Relaxed structures from a DFT study of an O vacancy near the interface of amorphous HfO2 on amorphous SiO2

They can include metastable forms and reference structures, such as a clean host or a free molecule. Learned potentials proposed many of the starting structures, and made any amorphous part.

A periodic cell (Hf80O299Si70, charge +1, net moment 1 μB), relaxed in HSE06:
449
Lattice="11 11 0 -11 11 0 0 0 24.3671" pbc="T T T"
Hf -3.026 7.341 0.145
O 6.996 14.646 0.051
O -3.972 14.664 0.111
Hf -3.006 18.399 0.07
Hf -7.754 10.742 0.246
Hf 3.406 10.819 0.189
Si -3.022 13.345 0.206
Si 8.003 13.378 0.155
O 0.792 19.627 0.426
O 1.145 3.276 0.559
O 1.175 14.327 0.561
O 1.015 8.757 0.846
Hf -6.708 7.587 0.871
Hf 4.362 7.574 0.881
O 7.084 12.253 0.941
O -1.689 2.827 1.045
O -3.997 12.24 0.952
Hf -0.433 4.656 1.123
O 6.259 8.13 1.135
O -1.705 13.783 1.086
Hf -0.437 15.642 1.131
O -4.81 8.004 1.212
Hf -0.213 21.234 1.162
O -9.482 11.258 1.276
O -1.959 19.745 1.313
O -2.058 8.644 1.445
Hf 7.344 10.14 1.445
O 1.747 11.368 1.352
O -2.312 5.801 1.475
Hf -3.748 10.074 1.503
O -2.318 16.906 1.481
Hf -0.085 10.567 1.556
O 3.715 9.406 1.759
O 4.115 11.974 1.818
O -7.639 9.26 1.859
O 9.143 11.169 1.935
O -7.079 11.868 1.874
O -2.015 11.125 2.014
Hf 2.399 13.233 2.007
Hf -8.789 13.135 2.066
O 0.632 5.926 2.257
O 0.63 16.869 2.276
O 3.411 6.768 2.459
O -6.815 14.361 2.474
O 4.194 14.435 2.53
O 3.44 17.703 2.47
Hf -5.371 12.941 2.685
Hf 5.72 12.995 2.711
O -5.226 10.787 2.924
O 5.92 10.854 2.919
O 0.196 20.067 2.885
O 0.259 1.689 3.007
O 0.063 12.239 3.001
O -3.668 14.02 2.965
O 7.439 14.045 2.98
Hf -1.705 1.917 3.068
Hf 1.55 7.694 3.121
O 0.124 9.216 3.086
Hf -1.821 12.885 3.13
O -1.145 4.162 3.215
Hf -3.069 5 3.233
O 7.586 9.156 3.238
O -1.233 15.144 3.198
Hf -3.158 15.987 3.167
Hf 1.634 18.613 3.21
O 1.425 14.422 3.342
O 1.746 3.651 3.391
Hf -1.716 8.345 3.443
O -3.515 9.173 3.353
Hf 3.773 10.525 3.431
Hf -1.656 19.248 3.356
Hf -7.331 10.454 3.491
Hf 3.902 5.059 3.622
O -4.985 5.543 3.642
O -5.084 16.491 3.598
Hf 4.053 16.145 3.697
O -8.452 12.042 3.93
O 2.601 12.102 3.86
Hf 0.417 5.051 4.298
O 2.76 8.849 4.316
O 8.231 11.606 4.311
Hf 0.365 15.967 4.3
O -2.684 17.663 4.301
O -2.66 6.709 4.357
O -0.103 7.142 4.375
O -2.869 11.617 4.396
O -0.087 18.095 4.39
O -8.284 8.758 4.471
O 2.179 6.065 4.604
O -5.635 12.679 4.638
O 5.376 12.741 4.625
O 2.186 16.963 4.574
Hf 6.716 10.092 4.804
Hf -4.392 10.164 4.868
Hf 1.109 12.943 4.936
Hf 1.124 2.034 4.978
O -1.01 2.357 5.19
O -6.383 10.197 5.222
O 4.712 10.202 5.155
O -1.028 13.336 5.153
O 3.902 3.916 5.328
O 3.88 14.908 5.313
O -1.727 20.073 5.251
O -3.346 4.464 5.448
O 6.129 8.179 5.358
O -1.728 9.122 5.369
O -3.39 15.436 5.414
O 4.451 6.333 5.538
O -4.873 8.218 5.478
O -10.716 11.21 5.639
O 4.491 17.307 5.563
Hf -4.432 6.275 5.708
Hf -4.487 17.224 5.654
O 1.275 3.916 5.802
O 0.274 11.183 5.751
O 1.271 14.853 5.775
O -0.8 5.328 6
Hf 4.097 8.403 6.01
O -0.841 16.295 5.996
Hf -6.892 8.386 6.139
Hf -1.817 11.338 6.1
Hf 9.203 11.412 6.054
Hf -1.158 7.322 6.223
Hf -1.187 18.308 6.181
Hf -6.549 13.203 6.329
Hf 4.447 13.231 6.324
Hf -1.95 14.629 6.535
Hf -1.9 3.668 6.562
Hf 2.761 5.17 6.567
O 7.314 10.699 6.647
O 2.434 12.639 6.591
O -8.571 12.654 6.62
Hf 2.733 16.162 6.558
O -3.723 10.672 6.715
O -2.927 6.805 7.082
O 0.48 8.054 7.138
O -2.969 17.831 7.055
O 0.422 19.087 7.115
O -2.623 12.846 7.173
O 8.378 12.88 7.156
Hf 0.822 21.121 7.174
Hf 0.787 10.101 7.308
O -8.252 9.689 7.379
O 2.741 9.691 7.372
O 3.151 18.019 7.433
O 3.232 7.023 7.481
O 4.892 11.582 7.513
O -6.133 11.574 7.557
O -5.09 13.873 7.596
O 5.909 13.9 7.599
O 9.822 10.366 7.73
O 5.088 8.789 7.752
O -1.216 10.351 7.827
O 3.423 3.695 7.938
O -5.936 8.764 7.902
O 3.421 14.705 7.923
O 0.053 3.075 8.027
O 1.278 5.552 8.029
O 0.015 14.069 7.997
O 1.223 16.562 7.974
O -5.152 16.735 7.966
O -5.137 5.786 8.086
Hf -4.241 11.986 8.242
Hf 6.779 12.006 8.195
O -2.192 15.326 8.429
Hf 1.856 2.253 8.505
O -2.149 4.291 8.47
Hf 1.842 13.263 8.46
O -10.09 11.467 8.672
Hf 1.669 18.47 8.747
Hf 1.702 7.445 8.792
O 0.865 11.505 8.757
Hf 4.048 10.344 8.895
Hf -3.204 17.068 8.943
Hf -3.186 6.043 8.976
Hf 4.854 7.282 9.04
Hf -6.981 10.342 8.968
Hf -0.162 4.646 9.245
O -1.176 6.524 9.24
Hf -5.885 14.967 9.246
Hf 5.118 15.037 9.24
Hf -0.173 15.668 9.178
Hf -6.083 7.384 9.34
O -1.241 17.531 9.295
O 6.124 10.399 9.514
O 3.313 12.261 9.515
O 0.48 8.959 9.593
O -4.911 10.458 9.603
O 8.411 12.095 9.648
O -7.671 12.28 9.552
O 0.414 19.97 9.612
O -7.813 8.481 9.671
O 3.322 8.476 9.689
Hf 10.142 10.815 9.711
O -2.556 12.152 9.67
O -4.055 7.618 9.807
Hf -0.912 10.876 9.798
O 3.831 5.762 9.913
O 6.729 7.568 9.854
O 3.858 16.78 9.911
O -5.014 13.213 10.061
O 5.944 13.198 10.064
O -4.12 15.639 10.147
O -4.098 4.596 10.18
O 1.405 14.559 10.218
O 1.39 3.549 10.317
O 1.091 17.313 10.442
O 1.098 6.299 10.475
O 9.058 9.291 10.626
Hf -3.038 13.921 10.601
Hf 7.975 13.866 10.612
O -1.913 9.294 10.656
O -1.151 14.725 10.845
O -1.165 3.676 10.897
Hf -0.583 7.693 10.88
Hf 7.098 9.373 10.898
Hf -0.543 18.676 10.928
Hf -3.937 9.36 10.994
O -7.013 14.616 11.02
O 3.971 14.666 11.034
O -0.176 0.922 11.146
O -5.874 8.342 11.296
O -7.103 10.575 11.298
O 4.042 10.613 11.251
O -0.205 11.941 11.283
Hf 2.576 5.053 11.392
Hf 4.204 12.717 11.393
Hf -6.841 12.651 11.458
Hf 2.62 16.144 11.479
O -2.052 6.603 11.793
O 5.048 8.27 11.844
Hf 0.329 13.717 11.792
Hf 0.276 2.623 11.945
O -2.04 17.713 11.907
Si -6.794 9.303 12.244
O 7.143 10.796 12.199
O -3.627 10.888 12.166
Si 4.041 9.518 12.395
O -8.637 12.837 12.445
O 2.38 12.829 12.429
O 7.839 13.308 12.445
O -3.165 13.447 12.451
O 0.331 7.819 12.59
O 0.404 18.809 12.615
O 1.107 15.444 12.816
O -3.724 8.168 12.924
O -5.552 12.533 12.921
O 0.975 4.353 13.006
O 3.318 5.829 13.041
O 2.626 9.12 13.011
O 5.386 12.564 12.957
O 3.555 16.932 13.034
O 7.29 8.214 13.062
O -8.038 8.723 13.084
Si 6.93 12.121 13.106
Si -3.984 12.175 13.061
Si -2.639 6.956 13.23
Si 5.72 8.221 13.401
O -5.732 9.725 13.427
Si -2.564 18.049 13.377
O 5.055 9.665 13.715
O 0.309 1.971 13.845
Si -9.218 12.347 13.926
Si 1.793 12.555 13.941
O 0.433 13.454 13.884
O -3.313 5.733 14.03
O -9.326 10.759 13.985
Si 0.001 7.558 14.136
Si -4.76 8.656 14.137
O 1.304 11.049 14.104
O -3.27 16.824 14.131
O -1.364 15.087 14.23
Si 0.125 18.434 14.159
O 5.294 7.004 14.282
O -1.606 7.657 14.256
Si 4.169 5.826 14.39
O -5.552 7.298 14.422
Si -8.752 9.336 14.421
Si 1.934 9.615 14.416
Si 0.283 15.31 14.372
Si 4.391 17.048 14.407
O -1.475 18.724 14.355
O -1.318 4.181 14.465
Si 0.28 4.571 14.502
O -3.501 11.903 14.578
O 7.414 11.852 14.628
O -6.093 15.406 14.588
O 0.422 16.942 14.597
O 0.471 6.153 14.724
O 5.075 15.591 14.655
O 0.759 8.691 14.976
O -8.195 12.893 15.028
O 2.855 12.953 15.049
O 1.06 19.434 15.009
Si -2.58 15.709 15.097
Si -2.624 4.822 15.195
O -3.843 9.362 15.258
Si 8.33 10.775 15.441
O 3.08 9.681 15.51
O -7.678 9.526 15.608
O -3.792 14.77 15.649
O -3.754 3.819 15.797
O 3.434 6.201 15.791
Si -3.292 10.838 15.752
O 3.603 17.36 15.805
O 0.83 3.951 15.894
Si -5.386 14.818 15.934
O 0.727 14.902 15.898
O 9.693 11.438 16.012
Si 5.631 14.882 16.013
O -1.766 10.919 16.314
O -5.959 13.348 16.269
O 5.001 13.423 16.333
O -2.089 5.736 16.42
O -1.891 16.377 16.386
Si -7.507 12.953 16.488
Si 3.462 12.976 16.557
O 7.615 10.284 16.804
O 0.346 12.454 16.904
O 0.704 1.556 17.042
Si 3.539 10.016 17.004
O -4.204 11.221 17.018
O 5.125 9.88 17.064
Si 1.135 3.11 17.234
Si 4.166 6.086 17.241
Si -7.611 9.975 17.153
Si 0.927 13.972 17.186
O -5.881 15.765 17.172
Si 4.392 17.228 17.225
O -7.718 11.568 17.264
O 3.266 11.57 17.303
O 5.089 15.762 17.271
Si -0.664 0.799 17.436
O 2.746 3.095 17.372
O -5.324 7.2 17.391
O 2.531 13.967 17.433
Si -0.956 11.681 17.505
O 5.215 7.268 17.584
O -6.173 9.625 17.734
Si 6.458 10.137 17.89
Si -2.088 16.688 17.943
Si -1.964 5.809 18.023
O 2.751 9.028 17.988
O -8.635 9.121 18.058
O -3.412 17.529 18.136
Si -4.808 10.309 18.181
O -1.547 1.849 18.305
O -1.842 12.829 18.254
O 3.041 6.348 18.385
O 3.358 17.613 18.39
O -0.426 21.535 18.421
O -0.612 6.569 18.474
O 0.178 14.47 18.542
O -0.831 17.537 18.454
O 0.396 3.591 18.603
O -2.09 4.337 18.64
O -3.872 9.049 18.559
O -3.15 6.594 18.712
Si 6.37 7.34 18.715
Si -4.416 7.529 18.685
O -0.561 10.642 18.684
O -2.287 15.339 18.794
O 6.777 8.885 18.857
O 6.376 11.39 18.905
Si -1.104 3.179 19.113
Si 2.738 7.82 19.056
Si -1.308 14.11 19.101
Si 2.651 18.897 19.089
O -5.018 11.226 19.473
O 1.283 18.367 19.67
O 1.311 7.755 19.751
Si -0.284 18.167 19.822
Si -0.21 7.285 19.866
Si 10.081 10.2 19.932
O -5.171 7.232 20.078
O -0.953 19.607 20.128
O 5.927 6.776 20.168
O 3.81 8.252 20.196
O -1.084 8.604 20.211
Si -1.082 10.213 20.161
O 8.619 10.785 20.196
O -7.443 8.446 20.329
Si 7.164 11.444 20.315
O -2.568 10.764 20.456
O -1.296 2.963 20.718
Si -3.992 11.481 20.676
O 7.27 12.997 20.712
O -1.352 13.855 20.712
O -3.82 13.068 20.812
O 0.066 21.915 21.011
O -0.396 6.234 21.094
Si -6.323 7.593 21.136
O -0.582 17.15 21.055
Si 4.788 7.392 21.152
O -0.109 10.846 21.298
O 6.385 10.65 21.473
Si -2.665 2.823 21.588
Si -2.674 13.824 21.652
O 3.925 17.278 21.698
O 3.884 6.211 21.772
O -3.297 4.261 21.956
O -4.695 10.93 22.009
O -3.22 15.29 22.038
O 5.49 8.337 22.279
O -5.609 8.465 22.316
Si -10.539 11.304 22.518
O 1 18.506 22.496
O 0.983 1.849 22.576
O 0.985 12.846 22.646
Si -0.386 17.596 22.602
Si -0.379 6.634 22.665
Si 0.426 11.31 22.738
O 2.524 15.142 22.734
O -5.818 15.163 22.71
O 5.13 15.192 22.675
O 2.566 4.076 22.799
O 0.925 7.627 22.789
Si 6.16 9.745 22.767
Si 3.857 5.075 22.93
O -9.246 10.268 22.901
Si 3.828 16.14 22.855
Si -4.905 9.735 23.034
O 8.526 13.039 23.016
Si -4.373 4.586 23.13
O -1.691 7.422 23.095
O 1.743 10.29 23.095
O -2.488 13.014 23.064
O -1.627 18.485 23.065
Si -4.336 15.584 23.181
Si 1.607 19.644 23.428
Si 1.918 2.785 23.524
Si 1.933 13.848 23.513
O -4.274 6.106 23.577
O -4.255 17.113 23.607
O -0.258 5.377 23.688
Si 1.622 8.7 23.722
O 7.455 9.45 23.722
O 10.423 10.93 23.666
O -0.279 16.39 23.688
O -7.823 8.592 23.806
O -3.541 9.354 23.823
O 5.187 10.548 23.78
O 3.229 8.573 23.858
O -0.513 11.016 23.986
O -7.972 12.791 24.162
O 3.094 12.924 24.168
O 3.932 5.844 24.338
O -5.803 10.29 24.276
O 3.866 16.904 24.271

A periodic cell (Hf80O299Si70), relaxed in HSE06:
449
Lattice="11 11 0 -11 11 0 0 0 24.3671" pbc="T T T"
O -3.996 14.677 0.055
O 7.038 14.689 0.079
Hf -2.979 18.365 0.111
Hf -2.982 7.354 0.176
Hf -7.727 10.755 0.235
Hf 3.337 10.784 0.22
Si -3.034 13.369 0.175
Si 8.005 13.387 0.196
O 0.787 19.671 0.476
O 1.171 3.265 0.56
O 0.788 8.787 0.582
O 1.187 14.287 0.562
Hf -6.683 7.606 0.895
Hf 4.323 7.601 0.882
O -4.001 12.255 0.919
O 7.047 12.273 0.943
O -1.685 2.822 1.086
O -1.722 13.812 1.063
Hf -0.426 15.629 1.133
Hf -0.406 4.646 1.167
O -4.777 8.013 1.229
O 6.236 8.055 1.171
Hf -0.218 21.286 1.242
O -9.445 11.258 1.261
O 1.678 11.283 1.292
O -2.002 8.715 1.424
Hf -0.161 10.464 1.414
O -1.968 19.729 1.356
O -2.283 5.833 1.518
Hf -3.744 10.091 1.491
Hf 7.274 10.112 1.454
O -2.295 16.854 1.48
O -7.6 9.278 1.865
O 3.523 9.323 1.85
O 9.068 11.153 1.946
O -7.06 11.885 1.872
O 4.017 11.927 1.866
O -2.008 11.154 1.979
Hf -8.81 13.102 2.077
Hf 2.254 13.126 2.057
O 0.658 5.896 2.296
O 0.644 16.861 2.279
O 3.436 6.726 2.465
O -6.819 14.383 2.506
O 4.17 14.408 2.533
O 3.446 17.707 2.473
Hf -5.366 12.956 2.692
Hf 5.667 12.983 2.704
O -5.194 10.797 2.921
O 5.869 10.826 2.922
O 0.134 12.359 2.885
O 0.199 20.093 2.927
O 0.215 1.554 2.982
O 0.193 9.151 3.002
O -3.645 14.015 2.96
O 7.402 14.026 2.993
Hf -1.73 1.893 3.094
Hf -1.777 12.892 3.1
O -1.156 4.142 3.24
Hf 1.629 7.654 3.23
O -1.2 15.127 3.204
Hf -3.118 15.971 3.196
Hf 1.637 18.619 3.22
Hf -3.077 4.978 3.258
O 7.553 9.147 3.26
O -3.471 9.163 3.324
O 1.625 3.545 3.415
Hf -1.672 8.314 3.424
O 1.484 14.44 3.401
Hf -1.663 19.277 3.39
Hf -7.302 10.458 3.499
Hf 3.75 10.487 3.489
O -5.037 16.503 3.623
Hf 3.98 5.077 3.661
O -4.997 5.521 3.655
Hf 4.034 16.112 3.691
O -8.461 12.016 3.927
O 2.548 12.03 3.905
Hf 0.412 5.018 4.331
O 8.218 11.589 4.341
Hf 0.384 15.979 4.311
O -2.662 17.669 4.305
O -2.643 6.7 4.353
O -0.074 7.128 4.407
O 2.77 8.8 4.438
O -2.832 11.612 4.366
O -0.08 18.103 4.394
O -8.261 8.763 4.463
O 2.204 6.023 4.604
O -5.649 12.694 4.631
O 5.344 12.715 4.623
O 2.194 16.974 4.58
Hf 6.705 10.097 4.831
Hf -4.349 10.134 4.855
Hf 1.125 2.009 4.993
Hf 1.123 12.974 4.99
O -1 2.34 5.192
O -6.339 10.183 5.213
O 4.716 10.184 5.198
O -0.999 13.333 5.155
O 3.903 3.913 5.331
O -1.707 9.116 5.324
O 3.88 14.903 5.327
O -1.723 20.079 5.282
O 6.167 8.184 5.436
O -3.35 15.431 5.42
O -3.327 4.459 5.453
O -4.854 8.199 5.466
O 4.492 6.314 5.576
O 4.49 17.305 5.574
Hf -4.441 6.256 5.716
O -10.708 11.188 5.681
O 0.289 11.176 5.699
Hf -4.45 17.235 5.673
O 1.287 3.904 5.822
O 1.273 14.879 5.811
O -0.8 5.323 6.027
O -0.818 16.3 6.002
Hf -6.88 8.382 6.137
Hf 4.137 8.388 6.124
Hf -1.796 11.345 6.077
Hf 9.206 11.38 6.079
Hf -1.156 7.322 6.219
Hf -1.161 18.304 6.202
Hf -6.539 13.219 6.346
Hf 4.449 13.217 6.339
Hf -1.883 3.642 6.586
Hf 2.775 5.178 6.592
O -8.557 12.665 6.617
O 2.427 12.655 6.618
Hf -1.913 14.629 6.56
Hf 2.745 16.162 6.583
O -3.697 10.67 6.695
O 7.313 10.679 6.674
O -2.936 17.784 7.049
O -2.926 6.815 7.078
O 0.47 8.061 7.137
O 8.372 12.865 7.148
O 0.458 19.056 7.123
O -2.609 12.845 7.152
Hf 0.831 21.098 7.221
O 2.781 9.719 7.349
Hf 0.831 10.099 7.252
O -8.224 9.714 7.355
O 3.152 18.026 7.442
O 3.173 7.039 7.455
O -6.103 11.575 7.537
O 4.888 11.577 7.528
O -5.072 13.896 7.6
O 5.914 13.903 7.582
O 9.816 10.331 7.749
O -1.186 10.344 7.776
O 3.44 3.706 7.942
O -5.918 8.753 7.897
O 5.09 8.753 7.881
O 3.428 14.7 7.94
O 0.025 3.077 8.012
O 1.275 5.539 8.033
O 0.032 14.059 8.028
O 1.254 16.526 8.024
O -5.146 5.792 8.074
O -5.158 16.778 8.086
Hf -4.22 11.994 8.232
Hf 6.768 11.996 8.222
Hf 1.846 2.264 8.503
O -2.175 4.276 8.49
Hf 1.844 13.26 8.509
O -2.171 15.272 8.466
O -10.101 11.478 8.678
O 0.903 11.478 8.71
Hf 1.693 7.439 8.793
Hf 1.679 18.433 8.783
Hf -6.964 10.349 8.945
Hf 4.039 10.346 8.944
Hf -3.196 17.041 8.944
Hf -3.186 6.055 8.961
Hf -0.146 4.66 9.241
Hf -5.872 15.024 9.247
Hf 5.132 15.017 9.233
Hf -0.164 15.642 9.244
O -1.19 6.514 9.292
Hf -6.079 7.381 9.34
Hf 4.921 7.384 9.333
O -1.198 17.507 9.268
O -7.659 12.287 9.508
O 3.339 12.273 9.515
O 0.445 8.963 9.589
O -4.889 10.456 9.586
O 6.098 10.451 9.564
O 8.448 12.136 9.621
O 0.437 19.95 9.589
O -7.799 8.49 9.664
O 3.214 8.5 9.666
Hf -0.892 10.831 9.748
Hf 10.105 10.819 9.722
O -2.559 12.136 9.651
O -4.051 7.614 9.818
O 6.944 7.613 9.791
O 3.838 5.794 9.936
O 3.824 16.792 9.928
O 5.988 13.22 10.03
O -5.022 13.217 10.058
O -4.109 4.64 10.182
O -4.098 15.63 10.184
O 1.417 3.571 10.266
O 1.402 14.557 10.302
O 1.111 6.306 10.509
O 1.093 17.284 10.485
O 9.084 9.285 10.65
Hf -3.011 13.914 10.596
Hf 7.998 13.925 10.556
O -1.917 9.291 10.663
O -1.14 3.724 10.882
Hf -0.553 7.704 10.917
O -1.148 14.71 10.899
Hf -0.58 18.682 10.896
Hf -3.929 9.371 10.994
Hf 7.069 9.361 10.973
O 3.995 14.643 10.998
O -6.989 14.655 11.033
O -0.157 0.938 11.116
O -0.168 11.938 11.162
O -5.858 8.344 11.293
O 5.156 8.36 11.316
O -7.08 10.594 11.255
O 3.909 10.59 11.296
Hf -6.786 12.678 11.394
Hf 4.183 12.674 11.4
Hf 2.615 16.088 11.432
Hf 2.643 5.106 11.476
Hf 0.298 2.647 11.864
O -1.982 6.679 11.934
Hf 0.292 13.644 11.924
O -2.05 17.665 11.871
O 7.331 10.942 12.067
Si -6.809 9.313 12.199
O -3.657 10.896 12.178
Si 4.239 9.334 12.258
O -8.621 12.882 12.328
O 2.383 12.9 12.393
O 7.868 13.461 12.422
O -3.135 13.437 12.455
O 0.399 7.956 12.6
O 0.351 18.816 12.601
O -5.554 12.571 12.917
O 5.445 12.611 12.889
O 1.076 4.374 12.955
O 3.562 5.981 13.004
O -3.717 8.232 12.996
O 7.334 8.299 12.997
O -8.086 8.716 12.981
Si 7.002 12.209 12.992
O 0.985 15.374 13.025
O 3.499 16.924 12.992
O 3.018 8.719 13.119
Si -3.992 12.193 13.065
Si -2.614 18.061 13.303
Si -2.567 7.1 13.351
O -5.787 9.742 13.416
O 5.28 9.819 13.438
O 0.316 1.954 13.744
Si -9.175 12.427 13.814
O 0.331 12.943 13.812
Si 1.839 12.413 13.88
O 1.9 10.834 13.996
O -9.109 10.853 13.957
Si 0.098 7.638 14.141
O -3.32 16.844 14.087
O -1.339 4.196 14.206
O -3.257 5.912 14.19
Si -4.821 8.689 14.156
Si 6.294 8.814 14.216
Si 0.05 18.578 14.156
O -1.504 7.844 14.328
Si -8.732 9.36 14.337
O -1.556 18.762 14.321
Si 0.257 4.581 14.39
Si 4.407 6.158 14.371
O -5.627 7.328 14.424
O 5.466 7.419 14.421
Si 2.334 9.374 14.448
O -1.377 15.195 14.423
Si 4.336 17.062 14.357
O 7.453 11.839 14.498
Si 0.23 15.568 14.495
O 0.445 6.156 14.634
O -3.538 11.921 14.594
O 5.089 15.638 14.572
O -5.931 15.69 14.631
O 0.424 17.144 14.755
O -8.227 13.131 14.889
O 0.95 19.658 14.932
O 1.028 8.622 15.004
O 2.814 13.048 14.976
Si -2.564 4.775 15.117
Si -2.672 15.83 15.182
O -3.931 9.403 15.305
O -7.635 9.331 15.513
Si 7.53 10.63 15.55
O -3.752 3.823 15.699
O 3.379 9.428 15.681
O 3.47 17.29 15.725
O 0.686 3.879 15.776
O 3.571 6.442 15.751
Si -3.271 10.855 15.754
O -3.829 14.842 15.777
O 0.723 14.869 15.868
Si 5.637 14.939 15.93
Si -5.45 14.931 15.986
O -1.708 10.903 16.22
O 9.002 10.771 16.276
O -6.123 13.478 16.28
O 4.999 13.487 16.253
O -1.822 5.403 16.404
Si -7.665 12.991 16.391
Si 3.473 13.005 16.444
O -2.119 16.691 16.433
O 0.126 1.423 16.729
O 6.467 10.928 16.722
O -7.956 11.504 16.922
O 0.402 12.401 16.888
Si -7.622 9.943 17.001
Si 0.783 2.901 17.051
O -4.032 11.277 17.106
O 3.304 11.566 17.131
Si 4.311 6.288 17.191
Si 3.337 9.972 17.199
Si 0.959 13.929 17.154
O -6.012 15.809 17.244
O 5.099 15.849 17.179
Si 4.177 17.191 17.185
O 2.375 2.863 17.362
O 5.609 7.244 17.377
Si 9.865 11.613 17.377
O 2.562 13.956 17.388
O -5.774 7.379 17.497
Si -0.924 11.631 17.451
O -6.157 9.893 17.568
Si -2.127 5.68 17.957
O -8.559 9.054 17.96
O 4.662 9.611 18.017
Si -2.045 16.757 18.033
O -3.46 6.517 18.069
O 2.23 9.193 18.083
Si 6.108 10.271 18.131
Si -4.789 10.364 18.176
O -1.78 12.78 18.228
O 9.004 12.756 18.18
O 3.26 6.696 18.34
O 3.051 17.424 18.326
O 0.029 3.409 18.398
O 7.073 9.045 18.549
O 10.35 10.588 18.536
O 0.24 14.417 18.525
O -0.691 17.51 18.471
O -0.915 6.52 18.572
Si -4.581 7.499 18.579
O -3.995 9.005 18.556
O -0.593 10.551 18.615
O -2.397 4.299 18.741
Si 6.516 7.526 18.685
O -2.21 15.29 18.657
O -3.234 17.57 18.692
Si -1.434 3.045 19.007
Si 2.633 18.846 19.026
Si 2.561 7.957 19.099
Si -1.258 14.074 19.056
O 6.137 11.388 19.264
O -5.04 11.225 19.498
O 1.195 7.441 19.698
O 1.254 18.623 19.769
Si -0.356 7.189 19.915
Si -0.284 18.223 19.858
O -5.04 7.069 20.076
O 5.756 7.242 20.074
O -7.289 8.33 20.148
Si -1.093 10.199 20.119
Si 9.921 10.198 20.05
O -1.101 19.591 20.165
O -1.08 8.596 20.265
O 3.479 8.445 20.358
O -2.584 10.741 20.404
O 8.469 10.784 20.428
O -1.413 2.809 20.623
Si 7.031 11.478 20.589
Si -3.986 11.484 20.675
O -1.346 13.876 20.672
O -3.801 13.07 20.779
O 7.132 13.047 20.886
Si -6.233 7.521 21.075
Si 4.602 7.579 21.145
O -0.528 17.167 21.07
O -0.03 21.878 21.087
O -0.552 6.161 21.151
O -0.117 10.915 21.201
Si -2.68 2.824 21.64
Si -2.666 13.847 21.617
O 3.864 6.246 21.68
O 3.962 17.261 21.688
O 6.244 10.77 21.793
O -3.209 4.301 22.001
O -4.658 10.95 22.028
O -3.232 15.31 21.981
O -5.578 8.476 22.227
O 5.33 8.402 22.358
O 0.977 1.852 22.579
O 0.99 7.569 22.637
Si -10.561 11.307 22.564
Si 0.425 11.365 22.648
O 0.999 12.896 22.585
Si -0.349 17.577 22.63
O 1.03 18.49 22.564
Si -0.36 6.618 22.693
O -5.829 15.225 22.654
O 5.196 15.211 22.684
O 2.566 4.092 22.781
O 2.588 15.13 22.774
Si 3.839 5.128 22.863
O -9.26 10.269 22.914
Si 3.881 16.142 22.869
Si -4.882 9.717 23.009
Si 6.108 9.697 22.961
O 1.728 10.321 22.961
O -2.482 13.051 23.034
O 8.556 13.052 23.062
Si -4.341 15.616 23.132
O -1.591 18.448 23.115
Si -4.316 4.621 23.151
O -1.611 7.471 23.172
Si 1.937 2.788 23.513
Si 1.961 13.829 23.513
Si 1.603 19.657 23.479
O -4.224 6.148 23.567
Si 1.565 8.73 23.565
O -4.231 17.14 23.562
O -0.222 5.384 23.736
O 7.489 9.355 23.739
O 10.425 10.965 23.741
O -0.242 16.345 23.682
O -7.818 8.604 23.828
O -3.526 9.338 23.809
O 3.158 8.643 23.872
O -0.534 11.09 23.885
O -7.943 12.785 24.116
O 3.087 12.837 24.128
O 5.279 10.36 24.198
O 3.905 5.923 24.259
O -5.785 10.254 24.258
O 3.927 16.928 24.27
